Relaxed structures from a DFT study of As on W's site at the coherent twin boundary on (112) in W (Im-3m)

They can include metastable forms and reference structures, such as a clean host or a free molecule. Learned potentials proposed many of the starting structures, and made any amorphous part.

A guest at one site (AsW167), relaxed in r2SCAN with the slip held:
168
Lattice="0 -8.9631 0 8.2331 4.4815 0 0 0 36.4246" pbc="T T T"
W 0.913 -6.722 1.214
W 3.66 -6.722 1.217
W 0.915 -2.241 1.216
W 3.66 -2.241 1.216
W 6.404 -2.241 1.217
W 6.404 2.241 1.216
W 0.003 -4.481 2.513
W 2.748 -4.481 2.509
W 5.493 -4.478 2.51
W 0.003 -0.001 2.513
W 2.748 -0.001 2.509
W 5.493 -0.003 2.51
W 1.832 -6.722 3.802
W 1.838 -2.241 3.81
W 4.581 -2.241 3.811
W 7.327 -2.241 3.809
W 4.582 2.241 3.811
W 7.324 2.241 3.803
W 0.926 -4.48 5.092
W 3.674 -4.48 5.087
W 6.417 -4.478 5.097
W 0.926 -0.001 5.092
W 3.674 -0.001 5.087
W 6.417 -0.004 5.097
W 0.017 -6.722 6.42
W 2.756 -6.722 6.363
W 0.002 -2.241 6.392
W 2.741 -2.241 6.4
W 5.489 -2.241 6.395
W 5.497 2.241 6.39
W 1.826 -4.48 7.65
W 4.569 -4.489 7.655
W 7.308 -4.495 7.661
W 1.826 -0.001 7.65
W 4.569 0.008 7.655
W 7.308 0.014 7.661
As 0.887 -6.722 9.022
W 3.638 -6.722 9.022
W 0.889 -2.241 9.022
W 3.668 -2.241 9.022
W 6.367 -2.241 9.022
W 6.373 2.241 9.022
W 1.826 -4.48 10.395
W 4.569 -4.489 10.389
W 7.308 -4.495 10.384
W 1.826 -0.001 10.395
W 4.569 0.008 10.389
W 7.308 0.014 10.384
W 0.017 -6.722 11.625
W 2.741 -2.241 11.645
W 5.489 -2.241 11.649
W 2.756 -6.722 11.681
W 0.002 -2.241 11.653
W 5.497 2.241 11.655
W 6.417 -4.478 12.948
W 6.417 -0.004 12.948
W 0.926 -4.48 12.953
W 3.674 -4.48 12.957
W 0.926 -0.001 12.953
W 3.674 -0.001 12.957
W 1.832 -6.722 14.243
W 1.838 -2.241 14.235
W 4.581 -2.241 14.234
W 7.327 -2.241 14.236
W 4.582 2.241 14.233
W 7.324 2.241 14.241
W 0.003 -4.481 15.532
W 2.748 -4.481 15.536
W 5.493 -4.478 15.535
W 0.003 -0.001 15.532
W 2.748 -0.001 15.536
W 5.493 -0.003 15.535
W 0.913 -6.722 16.831
W 3.66 -6.722 16.828
W 0.915 -2.241 16.828
W 3.66 -2.241 16.829
W 6.404 -2.241 16.828
W 6.404 2.241 16.828
W 1.828 -4.482 18.124
W 4.573 -4.482 18.125
W 7.317 -4.482 18.125
W 1.828 0 18.124
W 4.573 0 18.125
W 7.317 0 18.125
W 2.742 -6.722 19.421
W 2.741 -2.241 19.42
W 5.486 -2.241 19.419
W 8.23 -2.241 19.419
W 5.485 2.241 19.421
W 8.231 2.241 19.419
W 0.91 -4.481 20.716
W 3.654 -4.482 20.715
W 6.399 -4.482 20.716
W 0.91 0 20.716
W 3.654 0 20.715
W 6.399 0.001 20.716
W 1.823 -6.722 22.012
W 1.823 -2.241 22.012
W 4.568 -2.241 22.012
W 7.312 -2.241 22.013
W 4.567 2.241 22.012
W 7.311 2.241 22.012
W 2.735 -4.482 23.299
W 5.479 -4.482 23.299
W 8.224 -4.481 23.3
W 2.735 0 23.299
W 5.479 0 23.299
W 8.224 0 23.3
W 0.918 -6.722 24.6
W 3.662 -6.722 24.6
W 0.918 -2.241 24.599
W 3.663 -2.241 24.6
W 6.407 -2.241 24.6
W 6.407 2.241 24.599
W 1.828 -4.481 25.865
W 4.572 -4.482 25.864
W 7.317 -4.482 25.864
W 1.828 0 25.865
W 4.572 0 25.864
W 7.317 0 25.864
W 0.022 -6.722 27.235
W 2.767 -6.722 27.235
W 0.022 -2.241 27.235
W 2.767 -2.241 27.235
W 5.511 -2.241 27.235
W 5.51 2.241 27.235
W 1.828 -4.481 28.605
W 4.572 -4.482 28.606
W 7.317 -4.482 28.605
W 1.828 0 28.605
W 4.572 0 28.606
W 7.317 0 28.605
W 0.918 -6.722 29.869
W 3.662 -6.722 29.869
W 0.918 -2.241 29.87
W 3.663 -2.241 29.869
W 6.407 -2.241 29.869
W 6.407 2.241 29.87
W 2.735 -4.482 31.17
W 5.479 -4.482 31.17
W 8.224 -4.481 31.17
W 2.735 0 31.17
W 5.479 0 31.17
W 8.224 0 31.17
W 1.823 -6.722 32.457
W 1.823 -2.241 32.457
W 4.568 -2.241 32.458
W 7.312 -2.241 32.457
W 4.567 2.241 32.458
W 7.311 2.241 32.457
W 0.91 -4.481 33.754
W 3.654 -4.482 33.754
W 6.399 -4.482 33.753
W 0.91 0 33.754
W 3.654 0 33.754
W 6.399 0.001 33.753
W 2.742 -6.722 35.049
W 2.741 -2.241 35.049
W 5.486 -2.241 35.05
W 8.23 -2.241 35.05
W 5.485 2.241 35.048
W 8.231 2.241 35.05
W 1.828 -4.482 36.345
W 4.573 -4.482 36.345
W 7.317 -4.482 36.345
W 1.828 0 36.345
W 4.573 0 36.345
W 7.317 0 36.345

A guest at one site (AsW167), relaxed in r2SCAN with the slip held:
168
Lattice="0 -8.9631 0 8.2331 4.4815 0 0 0 36.4246" pbc="T T T"
W 0.917 -6.722 1.22
W 3.662 -6.722 1.217
W 0.917 -2.241 1.22
W 3.662 -2.241 1.217
W 6.408 -2.242 1.22
W 6.408 2.242 1.22
W 0.004 -4.482 2.51
W 2.749 -4.482 2.515
W 5.493 -4.482 2.515
W 0.008 0 2.513
W 2.748 0 2.505
W 5.49 0 2.522
W 1.838 -6.72 3.814
W 1.838 -2.243 3.814
W 4.584 -2.239 3.804
W 7.323 -2.24 3.808
W 4.584 2.239 3.804
W 7.323 2.24 3.808
W 0.919 -4.482 5.093
W 3.669 -4.482 5.093
W 6.405 -4.482 5.093
W 0.92 0 5.091
W 3.675 0 5.093
W 6.433 0 5.099
W 2.744 -6.712 6.394
W 2.744 -2.251 6.394
W 8.224 -2.253 6.407
W 5.477 -2.234 6.393
W 5.477 2.234 6.393
W 8.224 2.253 6.407
W 1.83 -4.482 7.644
As 1.844 0 7.619
W 4.598 -4.482 7.652
W 7.283 -4.482 7.652
W 4.583 0 7.656
W 7.308 0 7.658
W 0.89 -6.701 9.031
W 3.658 -6.693 9.023
W 0.89 -2.263 9.031
W 3.658 -2.27 9.023
W 6.389 -2.24 9.034
W 6.389 2.24 9.034
W 1.841 0 10.314
W 1.825 -4.482 10.384
W 4.571 -4.482 10.384
W 7.324 -4.482 10.399
W 4.593 0 10.387
W 7.334 0 10.395
W 0.002 -6.726 11.65
W 0.002 -2.237 11.65
W 2.747 -6.725 11.651
W 2.747 -2.238 11.651
W 5.492 -2.24 11.658
W 5.492 2.24 11.658
W 3.665 -4.482 12.944
W 0.929 0 12.927
W 3.663 0 12.934
W 0.927 -4.482 12.95
W 6.41 -4.482 12.954
W 6.416 0 12.954
W 1.839 -6.723 14.234
W 1.839 -2.24 14.234
W 4.582 -2.239 14.237
W 7.328 -2.243 14.238
W 4.582 2.239 14.237
W 7.328 2.243 14.238
W 0.004 -4.482 15.535
W 2.748 -4.482 15.532
W 5.491 -4.482 15.531
W 0.005 0 15.532
W 2.745 0 15.53
W 5.491 0 15.529
W 0.916 -6.723 16.828
W 3.66 -6.724 16.828
W 0.916 -2.24 16.828
W 3.66 -2.24 16.828
W 6.405 -2.241 16.829
W 6.405 2.241 16.829
W 1.83 -4.482 18.123
W 4.573 -4.482 18.124
W 7.317 -4.482 18.122
W 1.83 0 18.122
W 4.573 0 18.123
W 7.317 0 18.123
W 2.743 -6.723 19.419
W 2.743 -2.24 19.419
W 5.487 -2.241 19.419
W 8.231 -2.241 19.42
W 5.487 2.241 19.419
W 8.231 2.241 19.42
W 0.911 -4.482 20.714
W 3.654 -4.482 20.714
W 6.399 -4.482 20.715
W 0.91 0 20.715
W 3.655 0 20.715
W 6.399 0 20.715
W 1.822 -6.722 22.012
W 1.822 -2.241 22.012
W 4.566 -2.241 22.011
W 7.311 -2.241 22.012
W 4.566 2.241 22.011
W 7.311 2.241 22.012
W 2.733 -4.482 23.299
W 5.477 -4.482 23.299
W 8.222 -4.482 23.299
W 2.733 0 23.299
W 5.477 0 23.299
W 8.221 0 23.299
W 0.915 -6.722 24.6
W 3.659 -6.722 24.6
W 0.915 -2.241 24.6
W 3.659 -2.241 24.6
W 6.403 -2.241 24.6
W 6.403 2.241 24.6
W 1.823 -4.482 25.864
W 4.567 -4.482 25.865
W 7.311 -4.482 25.864
W 1.823 0 25.865
W 4.567 0 25.865
W 7.312 0 25.865
W 0.013 -6.723 27.236
W 2.757 -6.722 27.235
W 0.013 -2.24 27.236
W 2.757 -2.241 27.235
W 5.504 -2.24 27.237
W 5.504 2.24 27.237
W 1.825 -4.482 28.606
W 4.57 -4.482 28.606
W 7.314 -4.482 28.606
W 1.824 0 28.607
W 4.57 0 28.605
W 7.314 0 28.607
W 0.917 -6.722 29.871
W 3.661 -6.722 29.871
W 0.917 -2.241 29.871
W 3.661 -2.241 29.871
W 6.405 -2.241 29.871
W 6.405 2.241 29.871
W 2.735 -4.482 31.172
W 5.479 -4.482 31.172
W 8.224 -4.482 31.172
W 2.735 0 31.171
W 5.478 0 31.172
W 8.224 0 31.172
W 1.824 -6.722 32.459
W 1.824 -2.241 32.459
W 4.569 -2.241 32.46
W 7.313 -2.24 32.459
W 4.569 2.241 32.46
W 7.313 2.24 32.459
W 0.912 -4.482 33.757
W 3.656 -4.482 33.756
W 6.402 -4.482 33.756
W 0.913 0 33.755
W 3.656 0 33.756
W 6.401 0 33.755
W 0 -6.722 35.051
W 2.744 -6.723 35.053
W 0 -2.241 35.051
W 2.744 -2.24 35.053
W 5.488 -2.24 35.051
W 5.488 2.24 35.051
W 1.831 -4.482 36.347
W 4.575 -4.482 36.348
W 7.319 -4.482 36.347
W 1.83 0 36.35
W 4.577 0 36.348
W 7.318 0 36.348

A guest at one site (AsW167), relaxed in r2SCAN with the slip held:
168
Lattice="0 -8.9631 0 8.2331 4.4815 0 0 0 36.4246" pbc="T T T"
W 0.916 -6.722 1.206
W 3.652 -6.722 1.223
W 0.914 -2.241 1.217
W 3.658 -2.241 1.22
W 6.405 -2.241 1.223
W 6.402 2.241 1.213
W 0.006 -4.477 2.509
W 2.752 -4.484 2.502
W 5.487 -4.487 2.504
W 0.006 -0.004 2.509
W 2.752 0.003 2.502
W 5.487 0.005 2.504
W 1.838 -6.722 3.808
W 1.84 -2.241 3.808
W 4.577 -2.241 3.808
W 7.317 -2.241 3.775
W 4.598 2.241 3.811
W 7.319 2.241 3.801
W 0.937 -4.459 5.076
W 3.668 -4.485 5.091
W 6.415 -4.479 5.091
W 0.937 -0.023 5.076
W 3.668 0.004 5.091
W 6.415 -0.002 5.091
As 0.006 -6.722 6.387
W 2.773 -6.722 6.387
W 0.004 -2.241 6.39
W 2.759 -2.241 6.395
W 5.479 -2.241 6.387
W 5.487 2.241 6.395
W 1.849 -4.481 7.646
W 1.849 0 7.646
W 4.602 -4.473 7.66
W 7.332 -4.489 7.653
W 4.602 -0.008 7.66
W 7.332 0.007 7.653
W 0.91 -6.722 9.016
W 3.647 -6.722 9.027
W 0.907 -2.241 9.03
W 3.623 -2.241 9.024
W 6.398 2.241 9.01
W 6.351 -2.241 9.059
W 1.827 -4.484 10.389
W 4.565 -4.492 10.395
W 7.316 -4.48 10.38
W 1.827 0.003 10.389
W 4.565 0.011 10.395
W 7.316 -0.002 10.38
W 5.487 -2.241 11.64
W 8.228 -2.241 11.65
W 8.223 2.241 11.646
W 2.734 -6.722 11.654
W 2.736 -2.241 11.656
W 5.486 2.241 11.656
W 0.919 -4.482 12.951
W 3.666 -4.479 12.954
W 6.41 -4.48 12.952
W 0.919 0.001 12.951
W 3.666 -0.002 12.954
W 6.41 -0.002 12.952
W 1.833 -6.722 14.239
W 1.832 -2.241 14.24
W 4.576 -2.241 14.243
W 7.321 -2.241 14.238
W 4.576 2.241 14.24
W 7.323 2.241 14.24
W 0.002 -4.482 15.537
W 2.746 -4.482 15.536
W 5.491 -4.482 15.536
W 0.002 0 15.537
W 2.746 0.001 15.536
W 5.491 0 15.536
W 0.915 -6.722 16.832
W 3.66 -6.722 16.832
W 0.916 -2.241 16.832
W 3.66 -2.241 16.829
W 6.404 -2.241 16.831
W 6.404 2.241 16.831
W 1.83 -4.481 18.126
W 4.575 -4.481 18.126
W 7.319 -4.481 18.126
W 1.83 0 18.126
W 4.575 0 18.126
W 7.319 0 18.126
W 0 -6.722 19.421
W 2.745 -6.722 19.422
W 0 -2.241 19.422
W 2.745 -2.241 19.423
W 5.489 -2.241 19.421
W 5.489 2.241 19.422
W 0.914 -4.482 20.717
W 3.658 -4.482 20.717
W 6.403 -4.482 20.717
W 0.914 0 20.717
W 3.658 0 20.717
W 6.403 0 20.717
W 1.826 -6.722 22.013
W 1.827 -2.241 22.013
W 4.571 -2.241 22.014
W 7.315 -2.241 22.014
W 4.571 2.241 22.013
W 7.315 2.241 22.013
W 2.739 -4.482 23.3
W 5.483 -4.481 23.301
W 8.228 -4.482 23.301
W 2.739 0 23.3
W 5.483 0 23.301
W 8.228 0 23.301
W 0.922 -6.722 24.601
W 3.666 -6.722 24.6
W 0.921 -2.241 24.601
W 3.666 -2.241 24.601
W 6.41 -2.241 24.601
W 6.41 2.241 24.601
W 1.831 -4.481 25.866
W 4.575 -4.482 25.865
W 7.32 -4.481 25.866
W 1.831 0 25.866
W 4.575 0 25.865
W 7.32 0 25.866
W 0.019 -6.722 27.234
W 2.764 -6.722 27.235
W 0.02 -2.241 27.235
W 2.764 -2.241 27.234
W 5.509 -2.241 27.236
W 5.509 2.241 27.236
W 1.822 -4.482 28.605
W 4.567 -4.482 28.606
W 7.311 -4.482 28.606
W 1.822 0 28.605
W 4.567 0 28.606
W 7.311 0 28.606
W 0.914 -6.722 29.87
W 3.657 -6.722 29.87
W 0.913 -2.241 29.869
W 3.657 -2.241 29.87
W 6.402 -2.241 29.87
W 6.402 2.241 29.87
W 2.73 -4.481 31.17
W 5.474 -4.482 31.169
W 8.218 -4.482 31.169
W 2.73 0 31.17
W 5.474 0.001 31.169
W 8.218 0 31.169
W 1.817 -6.722 32.457
W 1.817 -2.241 32.458
W 4.563 -2.241 32.458
W 7.307 -2.241 32.456
W 4.563 2.241 32.457
W 7.306 2.241 32.458
W 0.907 -4.482 33.754
W 3.65 -4.482 33.753
W 6.396 -4.482 33.752
W 0.907 0.001 33.754
W 3.65 0 33.753
W 6.396 0.001 33.752
W 2.738 -2.241 35.049
W 5.482 -2.241 35.048
W 2.74 -6.722 35.051
W 8.225 -2.241 35.052
W 5.481 2.241 35.051
W 8.228 2.241 35.05
W 1.827 -4.482 36.343
W 4.573 -4.479 36.345
W 7.315 -4.481 36.346
W 1.827 0 36.343
W 4.573 -0.002 36.345
W 7.315 0 36.346

A guest at one site (AsW167), relaxed in r2SCAN with the slip held:
168
Lattice="0 -8.9631 0 8.2331 4.4815 0 0 0 36.4246" pbc="T T T"
As 0.917 -6.722 1.209
W 3.68 -6.722 1.213
W 0.916 -2.241 1.212
W 3.675 -2.241 1.213
W 6.388 -2.241 1.21
W 6.39 2.241 1.208
W 2.754 -4.482 2.506
W 5.501 -4.477 2.508
W 2.754 0 2.506
W 5.501 -0.005 2.508
W 8.23 0.02 2.51
W 8.23 4.462 2.51
W 1.84 -6.722 3.814
W 1.843 -2.241 3.803
W 4.563 -2.241 3.796
W 7.322 -2.241 3.804
W 4.583 2.241 3.798
W 7.326 2.241 3.792
W 0.922 -4.48 5.081
W 3.671 -4.477 5.09
W 6.409 -4.481 5.091
W 0.922 -0.001 5.081
W 3.671 -0.004 5.09
W 6.409 0 5.091
W 2.738 -6.722 6.376
W 2.743 -2.241 6.387
W 5.493 -2.241 6.376
W 8.227 -2.241 6.393
W 5.488 2.241 6.378
W 8.231 2.241 6.38
W 1.833 -4.482 7.646
W 4.576 -4.485 7.647
W 1.833 0 7.646
W 4.576 0.003 7.647
W 7.322 -4.482 7.65
W 7.322 0.001 7.65
W 0.903 -6.722 9.016
W 3.647 -6.722 9.016
W 0.902 -2.241 9.019
W 3.647 -2.241 9.017
W 6.39 -2.241 9.017
W 6.391 2.241 9.019
W 1.835 -4.48 10.388
W 4.58 -4.482 10.39
W 7.324 -4.481 10.389
W 1.835 -0.001 10.388
W 4.58 0 10.39
W 7.324 -0.001 10.389
W 0 -6.722 11.654
W 2.743 -6.722 11.652
W -0.001 -2.241 11.654
W 2.744 -2.241 11.654
W 5.488 -2.241 11.653
W 5.488 2.241 11.653
W 0.926 -4.482 12.953
W 3.67 -4.481 12.953
W 6.415 -4.481 12.954
W 0.926 0 12.953
W 3.67 0 12.953
W 6.415 0 12.954
W 1.837 -6.722 14.241
W 1.837 -2.241 14.241
W 4.581 -2.241 14.241
W 7.325 -2.241 14.241
W 4.581 2.241 14.241
W 7.325 2.241 14.241
W 0.004 -4.482 15.537
W 2.748 -4.481 15.537
W 5.493 -4.481 15.537
W 0.004 0 15.537
W 2.748 0 15.537
W 5.493 0 15.537
W 0.917 -6.722 16.832
W 3.661 -6.722 16.832
W 0.916 -2.241 16.832
W 3.66 -2.241 16.833
W 6.405 -2.241 16.833
W 6.405 2.241 16.832
W 1.83 -4.482 18.128
W 4.574 -4.482 18.128
W 7.319 -4.481 18.128
W 1.83 0 18.128
W 4.574 0 18.128
W 7.319 0 18.128
W 2.743 -6.722 19.423
W 2.743 -2.241 19.423
W 5.487 -2.241 19.423
W 8.232 -2.241 19.423
W 5.488 2.241 19.423
W 8.232 2.241 19.423
W 0.911 -4.481 20.719
W 3.655 -4.481 20.718
W 6.4 -4.482 20.718
W 0.911 0 20.719
W 3.655 0 20.718
W 6.4 0 20.718
W 1.823 -6.722 22.015
W 1.823 -2.241 22.015
W 4.567 -2.241 22.015
W 7.312 -2.241 22.015
W 4.567 2.241 22.015
W 7.311 2.241 22.015
W 2.733 -4.482 23.302
W 5.478 -4.482 23.302
W 8.222 -4.481 23.302
W 2.733 0 23.302
W 5.478 0 23.302
W 8.222 0 23.302
W 0.915 -6.722 24.603
W 3.659 -6.722 24.602
W 0.915 -2.241 24.603
W 3.66 -2.241 24.602
W 6.404 -2.241 24.603
W 6.404 2.241 24.602
W 1.823 -4.482 25.867
W 4.567 -4.482 25.866
W 7.311 -4.482 25.867
W 1.823 0 25.867
W 4.567 0 25.866
W 7.311 0.001 25.867
W 0.013 -6.722 27.238
W 2.756 -6.722 27.236
W 0.012 -2.241 27.239
W 2.757 -2.241 27.238
W 5.502 -2.241 27.238
W 5.501 2.241 27.237
W 1.824 -4.482 28.609
W 4.568 -4.482 28.606
W 7.314 -4.482 28.608
W 1.824 0 28.609
W 4.568 0 28.606
W 7.314 0.001 28.608
W 0.913 -6.722 29.875
W 3.661 -6.722 29.874
W 0.917 -2.241 29.874
W 3.661 -2.241 29.873
W 6.403 -2.241 29.872
W 6.404 2.241 29.875
W 2.735 -4.482 31.171
W 5.481 -4.479 31.173
W 8.224 -4.481 31.175
W 2.735 0 31.171
W 5.481 -0.002 31.173
W 8.224 -0.001 31.175
W 1.826 -6.722 32.452
W 1.824 -2.241 32.464
W 4.566 -2.241 32.465
W 7.315 -2.241 32.468
W 4.562 2.241 32.468
W 7.313 2.241 32.458
W 3.66 -4.483 33.75
W 3.66 0.001 33.75
W 0.915 -4.48 33.759
W 6.397 -4.486 33.751
W 0.915 -0.002 33.759
W 6.397 0.005 33.751
W 2.745 -6.722 35.049
W 8.227 -2.241 35.035
W 8.225 2.241 35.047
W 2.742 -2.241 35.057
W 5.483 -2.241 35.051
W 5.505 2.241 35.053
W 1.836 -4.463 36.336
W 4.567 -4.485 36.339
W 7.314 -4.48 36.343
W 1.836 -0.019 36.336
W 4.567 0.004 36.339
W 7.314 -0.001 36.343

A guest at one site (AsW167), relaxed in r2SCAN with the slip held:
168
Lattice="0 -8.9631 0 8.2331 4.4815 0 0 0 36.4246" pbc="T T T"
W 0.908 -6.702 1.216
W 3.665 -6.722 1.211
W 0.908 -2.261 1.216
W 3.665 -2.241 1.211
W 6.413 -2.245 1.212
W 6.413 2.245 1.212
W 0.005 -4.482 2.496
W 2.755 -4.482 2.506
W 5.476 -4.482 2.5
W 0.001 0 2.504
W 2.751 0 2.517
W 5.495 0 2.5
W 1.832 -6.722 3.795
W 1.832 -2.241 3.795
W 4.582 -2.244 3.802
W 7.32 -2.241 3.804
W 4.582 2.244 3.802
W 7.32 2.241 3.804
W 0.924 -4.482 5.08
W 3.667 -4.482 5.087
W 6.418 -4.482 5.077
W 0.921 0 5.092
W 3.668 0 5.075
W 6.414 0 5.079
W 2.742 -6.723 6.382
W 2.742 -2.24 6.382
W 5.484 -2.24 6.384
W 8.23 -2.241 6.386
W 5.484 2.24 6.384
W 8.23 2.241 6.386
W 1.832 -4.482 7.648
W 4.579 -4.482 7.648
W 7.322 -4.482 7.648
W 1.839 0 7.642
W 4.578 0 7.65
W 7.322 0 7.649
W 0.904 -6.723 9.018
W 3.647 -6.722 9.02
W 0.904 -2.24 9.018
W 3.647 -2.241 9.02
W 6.392 -2.241 9.02
W 6.392 2.241 9.02
W 1.839 -4.482 10.39
W 4.582 -4.482 10.39
W 7.326 -4.482 10.391
W 1.837 0 10.389
W 4.582 0 10.39
W 7.328 0 10.39
W 0.001 -6.722 11.654
W 2.745 -6.723 11.654
W 0.001 -2.241 11.654
W 2.745 -2.241 11.654
W 5.49 -2.241 11.654
W 5.49 2.241 11.654
W 0.927 -4.482 12.955
W 3.671 -4.482 12.955
W 6.416 -4.482 12.955
W 0.927 0 12.955
W 3.672 0 12.954
W 6.416 0 12.955
W 1.837 -6.722 14.241
W 1.837 -2.241 14.241
W 4.582 -2.241 14.242
W 7.326 -2.241 14.242
W 4.582 2.241 14.242
W 7.326 2.241 14.242
W 0.005 -4.482 15.538
W 2.749 -4.482 15.538
W 5.493 -4.482 15.538
W 0.005 0 15.538
W 2.749 0 15.538
W 5.493 0 15.538
W 0.917 -6.722 16.833
W 3.661 -6.722 16.833
W 0.917 -2.241 16.833
W 3.661 -2.241 16.833
W 6.405 -2.241 16.833
W 6.405 2.241 16.833
W 1.83 -4.482 18.128
W 4.574 -4.482 18.128
W 7.318 -4.482 18.128
W 1.83 0 18.128
W 4.574 0 18.128
W 7.318 0 18.129
W 2.742 -6.722 19.424
W 2.742 -2.241 19.424
W 5.487 -2.241 19.424
W 8.231 -2.241 19.424
W 5.487 2.241 19.424
W 8.231 2.241 19.424
W 0.91 -4.482 20.719
W 3.654 -4.482 20.719
W 6.399 -4.482 20.719
W 0.91 0 20.719
W 3.655 0 20.719
W 6.399 0 20.719
W 1.822 -6.722 22.016
W 1.822 -2.241 22.016
W 4.566 -2.241 22.015
W 7.31 -2.241 22.015
W 4.566 2.241 22.015
W 7.31 2.241 22.015
W 2.732 -4.482 23.302
W 5.476 -4.482 23.302
W 8.221 -4.482 23.303
W 2.732 0 23.302
W 5.476 0 23.302
W 8.221 0 23.302
W 0.914 -6.723 24.603
W 3.658 -6.722 24.603
W 0.914 -2.241 24.603
W 3.658 -2.241 24.603
W 6.403 -2.241 24.603
W 6.403 2.241 24.603
W 1.82 -4.482 25.867
W 4.564 -4.482 25.867
W 7.31 -4.482 25.867
W 1.822 0 25.868
W 4.567 0 25.866
W 7.31 0 25.867
W 0.012 -6.722 27.237
W 2.756 -6.723 27.239
W 0.012 -2.241 27.237
W 2.756 -2.24 27.239
W 5.5 -2.241 27.237
W 5.5 2.241 27.237
W 1.827 -4.482 28.609
W 4.57 -4.482 28.608
W 7.314 -4.482 28.607
W 1.82 0 28.615
W 4.571 0 28.609
W 7.314 0 28.609
W 0.917 -6.723 29.875
W 3.662 -6.722 29.871
W 0.917 -2.24 29.875
W 3.662 -2.241 29.871
W 6.408 -2.242 29.873
W 6.408 2.242 29.873
W 2.736 -4.482 31.177
W 5.478 -4.482 31.178
W 8.224 -4.482 31.182
W 2.738 0 31.165
W 5.474 0 31.18
W 8.225 0 31.17
W 1.827 -6.722 32.462
W 1.827 -2.241 32.462
W 4.572 -2.24 32.453
W 7.31 -2.237 32.455
W 4.572 2.24 32.453
W 7.31 2.237 32.455
W 0.909 0 33.74
W 0.905 -4.482 33.751
W 3.654 -4.482 33.761
W 6.397 -4.482 33.757
W 3.659 0 33.752
W 6.416 0 33.757
W 2.751 -6.702 35.041
W 2.751 -2.261 35.041
W 5.48 -2.237 35.045
W 8.227 -2.241 35.046
W 5.48 2.237 35.045
W 8.227 2.241 35.046
W 1.83 -4.482 36.341
W 4.589 -4.482 36.343
W 7.301 -4.482 36.34
As 1.83 0 36.341
W 4.591 0 36.341
W 7.303 0 36.338
